Relaxed surfaces of Lu6MoO12 (R-3)

Miller indices refer to the conventional cell with roughly a = 9.6 Å, c = 9.1 Å. A slab's termination, or an adsorbate's site, needn't be the most stable one. Unless it was free, the lattice is the bulk crystal's, which may come from another functional.

A (0001) slab (24 Lu, 4 Mo and 48 O atoms), relaxed in r2SCAN:
76
Lattice="9.5882 0 0 4.7941 8.3036 0 0 0 26.4471" pbc="T T F"
O 1.621 0.365 7.705
O 8.462 1.221 7.705
O 4.299 6.718 7.705
O 10.778 4.038 8.067
O 7.697 5.254 8.067
O 10.29 7.315 8.067
Mo 0 0 8.474
Lu 8.79 3.453 8.552
Lu 11.791 5.886 8.552
Lu 8.184 7.268 8.552
Lu 6.259 0.869 8.941
Lu 2.418 2.449 8.941
Lu 5.706 4.986 8.941
O 4.01 1.001 9.193
O 6.717 2.972 9.193
O 3.656 4.331 9.193
O 10.087 1.613 9.72
O 5.942 7.065 9.72
O 12.736 7.929 9.72
O 8.967 4.025 10.686
O 11.207 5.753 10.686
O 8.591 6.829 10.686
O 5.983 1.129 11.095
O 2.78 2.557 11.095
O 5.619 4.617 11.095
Lu 3.918 0.701 11.434
Lu 7.022 3.042 11.434
Lu 3.442 4.56 11.434
Mo 9.588 5.536 11.8
Lu 10.375 2.097 11.898
Lu 6.217 6.573 11.898
Lu 12.173 7.937 11.898
O 1.967 0.292 12.297
O 8.352 1.557 12.297
O 4.064 6.454 12.297
O 10.595 4.286 12.792
O 8.003 5.289 12.792
O 10.167 7.032 12.792
O 4.215 1.272 13.655
O 6.379 3.015 13.655
O 3.788 4.017 13.655
O 10.319 1.849 14.15
O 6.03 6.746 14.15
O 12.415 8.012 14.15
Lu 2.21 0.367 14.549
Lu 8.166 1.73 14.549
Lu 4.007 6.206 14.549
Mo 4.794 2.768 14.647
Lu 10.94 3.744 15.013
Lu 7.36 5.261 15.013
Lu 10.464 7.603 15.013
O 8.764 3.686 15.353
O 11.602 5.746 15.353
O 8.399 7.174 15.353
O 5.792 1.475 15.761
O 3.175 2.551 15.761
O 5.415 4.278 15.761
O 1.646 0.375 16.727
O 8.441 1.238 16.727
O 4.296 6.691 16.727
O 10.726 3.973 17.254
O 7.666 5.331 17.254
O 10.373 7.303 17.254
Lu 8.676 3.318 17.507
Lu 11.965 5.855 17.507
Lu 8.123 7.434 17.507
Lu 6.198 1.035 17.895
Lu 2.592 2.418 17.895
Lu 5.592 4.85 17.895
Mo 0 0 17.973
O 4.092 0.989 18.38
O 6.686 3.05 18.38
O 3.604 4.265 18.38
O 10.083 1.586 18.742
O 5.92 7.082 18.742
O 12.762 7.939 18.742

A (21-31) slab (24 Lu, 4 Mo and 48 O atoms), relaxed in r2SCAN:
76
Lattice="6.3151 0 0 2.8914 12.9111 0 0 0 26.3258" pbc="T T F"
O 6.407 7.509 7.573
O 3.062 9.121 7.783
O 5.993 11.269 7.891
O 0.327 0.293 8.071
O 3.122 5.639 8.079
O 2.613 1.778 8.17
O 6.865 3.628 8.211
Lu 4.408 7.478 8.329
Lu 7.215 9.417 8.353
Lu 7.245 12.851 8.634
Mo 0.918 1.904 8.713
Lu 7.453 6.041 8.73
Lu 4.044 10.783 8.724
Lu 4.392 4.051 8.773
O 5.179 2.017 9.213
O 5.442 5.742 9.437
O 8.22 11.067 9.406
O 5.221 9.095 9.582
O 7.961 7.889 9.927
O 1.226 1.81 10.513
O 3.996 0.082 10.696
O 3.918 3.912 10.819
O 4.069 11.283 10.904
O 1.364 5.594 11.152
Lu 4.994 1.936 11.403
O 3.698 6.945 11.528
Lu 8.252 11.408 11.543
Lu 5.432 5.507 11.596
Mo 1.983 7.474 11.703
Lu 4.914 9.41 11.719
Lu 2.016 3.575 11.848
Lu 5.089 12.847 11.945
O 2.496 9.226 12.094
O 6.351 7.672 12.165
O 6.184 3.494 12.36
O 6.313 10.987 12.409
O 6.192 0.344 12.607
O 3.165 1.848 12.584
O 5.078 5.573 13.742
O 2.051 7.076 13.719
O 4.821 9.345 13.917
O 2.059 3.927 13.966
O 8.638 11.106 14.232
O 4.783 12.659 14.161
Lu 6.045 7.485 14.381
Lu 6.226 3.845 14.478
Lu 6.22 10.922 14.607
Mo 9.151 12.857 14.623
Lu 2.811 1.914 14.73
O 4.544 0.476 14.798
Lu 2.882 8.924 14.783
Lu 3.249 5.484 14.923
O 0.563 1.826 15.174
O 7.065 9.049 15.421
O 4.324 3.509 15.507
O 4.247 7.339 15.63
O 7.017 5.611 15.813
O 3.173 12.443 16.399
O 5.914 11.237 16.744
O 2.8 1.678 16.889
O 2.914 9.265 16.92
O 3.063 5.404 17.113
Lu 0.79 1.379 17.596
Lu 3.851 3.37 17.552
Mo 7.325 5.517 17.613
Lu 7.09 9.549 17.602
Lu 3.889 7.481 17.692
Lu 3.919 10.915 17.972
Lu 6.726 12.854 17.997
O 1.377 3.792 18.115
O 5.12 1.782 18.247
O 5.63 5.643 18.156
O 1.6 7.128 18.255
O 5.141 9.062 18.434
O 8.072 11.21 18.543
O 4.727 12.823 18.753
